Relaxed structures from a DFT study of Ta at the Σ5 (310)[001] symmetric tilt grain boundary in fcc Rh

They can include metastable forms and reference structures, such as a clean host or a free molecule. Learned potentials proposed many of the starting structures, and made any amorphous part.

A bicrystal and its third vector (Rh151Ta), relaxed in r2SCAN:
152
Lattice="7.6012 6.0093 0.0025 -7.6012 6.0093 0.0025 -0.0001 0.0097 23.5653" pbc="T T T"
Rh -1.904 2.79 0.581
Rh 1.903 2.788 0.584
Rh -1.907 8.797 0.584
Rh 1.899 8.799 0.584
Rh -0.002 0.888 0.985
Rh -3.803 6.891 0.991
Rh -0.002 6.897 0.985
Rh 3.798 6.899 1.001
Rh -5.701 5.107 1.77
Rh -1.904 5.108 1.77
Rh 1.894 5.106 1.767
Rh 5.702 5.106 1.765
Rh -3.803 3.299 2.265
Rh 0 3.304 2.26
Rh 3.798 3.295 2.273
Rh -0.004 9.313 2.26
Rh -1.892 1.505 2.855
Rh 1.895 1.502 2.858
Rh -1.9 7.511 2.858
Rh 1.888 7.514 2.857
Rh -3.803 5.697 3.489
Rh -0.001 5.69 3.489
Rh 3.799 5.714 3.456
Rh -0.004 11.699 3.489
Rh -1.903 3.893 4.11
Rh 1.9 3.894 4.116
Rh -1.904 9.903 4.116
Rh 1.899 9.902 4.113
Rh -0.017 2.097 4.671
Rh -3.803 8.109 4.696
Rh 0.012 8.106 4.671
Rh 3.799 8.101 4.692
Rh -5.701 6.319 5.271
Rh -1.904 6.319 5.268
Rh 1.899 6.315 5.266
Rh 5.698 6.315 5.266
Rh -3.803 4.484 5.879
Rh -0.003 4.514 5.893
Rh 3.799 4.497 5.889
Rh -0.001 10.523 5.893
Rh -1.898 2.693 6.513
Rh 1.902 2.701 6.516
Rh -1.905 8.71 6.516
Rh 1.895 8.702 6.515
Rh 0.019 0.925 7.084
Rh -3.802 6.922 7.097
Rh -0.023 6.934 7.084
Rh 3.799 6.911 7.09
Rh -5.706 5.125 7.663
Rh -1.899 5.125 7.664
Rh 1.912 5.118 7.666
Rh 5.686 5.118 7.663
Rh -3.802 3.32 8.294
Rh 0.001 3.322 8.29
Rh -0.005 9.331 8.29
Ta 3.799 3.313 8.381
Rh 1.898 1.512 8.931
Rh -1.902 7.521 8.931
Rh 1.9 7.517 8.929
Rh 5.697 7.517 8.929
Rh -3.802 5.722 9.518
Rh 0.02 5.715 9.519
Rh 3.799 5.732 9.506
Rh -0.024 11.725 9.519
Rh -1.896 3.916 10.003
Rh 1.855 3.924 10.039
Rh -1.858 9.933 10.039
Rh 1.892 9.925 10.006
Rh -0.009 2.114 10.797
Rh -3.803 8.12 10.802
Rh 0.005 8.123 10.797
Rh 3.799 8.201 10.835
Rh -5.716 6.218 11.207
Rh -1.889 6.218 11.205
Rh 1.908 6.25 11.208
Rh 5.689 6.25 11.208
Rh -1.895 3.245 12.371
Rh 1.899 3.224 12.388
Rh -1.902 9.234 12.388
Rh 1.891 9.254 12.374
Rh -3.802 5.138 12.776
Rh 0.01 5.136 12.787
Rh 3.799 5.136 12.787
Rh -0.013 11.145 12.787
Rh -5.704 6.922 13.559
Rh -1.901 6.922 13.556
Rh 1.902 6.932 13.56
Rh 5.695 6.932 13.56
Rh -0.004 2.725 14.063
Rh -3.802 8.734 14.067
Rh 0 8.735 14.063
Rh 3.799 8.738 14.057
Rh -5.705 4.523 14.644
Rh -1.9 4.523 14.644
Rh 1.901 4.524 14.646
Rh 5.697 4.524 14.644
Rh -0.004 0.328 15.277
Rh -3.803 6.335 15.275
Rh 0 6.338 15.277
Rh 3.799 6.34 15.279
Rh -1.904 2.132 15.902
Rh 1.898 2.13 15.903
Rh -1.902 8.139 15.904
Rh 1.9 8.141 15.905
Rh -3.803 3.926 16.478
Rh -0.001 3.926 16.482
Rh 3.799 3.927 16.481
Rh -0.002 9.935 16.482
Rh -5.703 5.715 17.052
Rh -1.902 5.715 17.052
Rh 1.899 5.715 17.056
Rh 5.699 5.715 17.054
Rh -0.003 1.515 17.678
Rh -3.803 7.524 17.677
Rh -0.001 7.525 17.678
Rh 3.799 7.526 17.68
Rh -1.903 3.326 18.301
Rh 1.898 3.326 18.303
Rh -1.902 9.335 18.303
Rh 1.899 9.335 18.303
Rh -3.803 5.115 18.873
Rh -0.002 5.115 18.876
Rh 3.799 5.114 18.874
Rh -0.002 11.124 18.876
Rh -5.703 6.91 19.456
Rh -1.903 6.91 19.453
Rh 1.898 6.909 19.454
Rh 5.699 6.909 19.454
Rh -0.003 2.702 20.081
Rh -3.803 8.713 20.079
Rh -0.002 8.712 20.081
Rh 3.798 8.713 20.08
Rh -5.703 4.519 20.709
Rh -1.902 4.519 20.709
Rh 1.897 4.518 20.711
Rh 5.7 4.518 20.709
Rh -0.001 0.305 21.297
Rh -3.803 6.314 21.297
Rh -0.003 6.315 21.297
Rh 3.798 6.315 21.295
Rh -1.903 2.114 21.795
Rh 1.899 2.113 21.798
Rh -1.904 8.122 21.798
Rh 1.899 8.123 21.797
Rh -3.803 3.901 22.568
Rh -0.003 3.903 22.575
Rh 3.798 3.906 22.566
Rh -0.001 9.912 22.575
Rh -5.702 5.806 22.98
Rh -1.903 5.806 22.98
Rh 1.898 5.808 22.98
Rh 5.699 5.808 22.978

A bicrystal and its third vector (Rh37Ta), relaxed in r2SCAN:
38
Lattice="3.8006 0 0 0 6.0093 0.0013 0.0001 0.0049 23.6313" pbc="T T T"
Rh 1.899 2.799 0.575
Rh 3.799 0.897 0.979
Rh 1.899 5.121 1.762
Rh 3.799 3.314 2.25
Rh 1.899 1.518 2.863
Rh 3.799 5.717 3.465
Rh 1.899 3.905 4.109
Rh 3.799 2.1 4.661
Rh 1.899 0.308 5.274
Rh 3.799 4.492 5.889
Rh 1.899 2.703 6.509
Rh 3.799 0.948 7.104
Rh 1.899 5.128 7.674
Ta 3.799 3.326 8.381
Rh 1.899 1.533 8.953
Rh 3.799 5.73 9.556
Rh 1.899 3.962 10.092
Rh 3.799 2.172 10.849
Rh 1.899 0.264 11.255
Rh 1.899 3.211 12.448
Rh 3.799 5.111 12.829
Rh 1.899 0.895 13.615
Rh 3.799 2.704 14.123
Rh 1.899 4.505 14.697
Rh 3.799 0.304 15.333
Rh 1.899 2.111 15.959
Rh 3.799 3.906 16.54
Rh 1.899 5.696 17.112
Rh 3.799 1.495 17.734
Rh 1.899 3.306 18.359
Rh 3.799 5.096 18.932
Rh 1.899 0.882 19.51
Rh 3.799 2.685 20.137
Rh 1.899 4.499 20.767
Rh 3.799 0.286 21.351
Rh 1.899 2.093 21.857
Rh 3.799 3.886 22.623
Rh 1.899 5.787 23.037
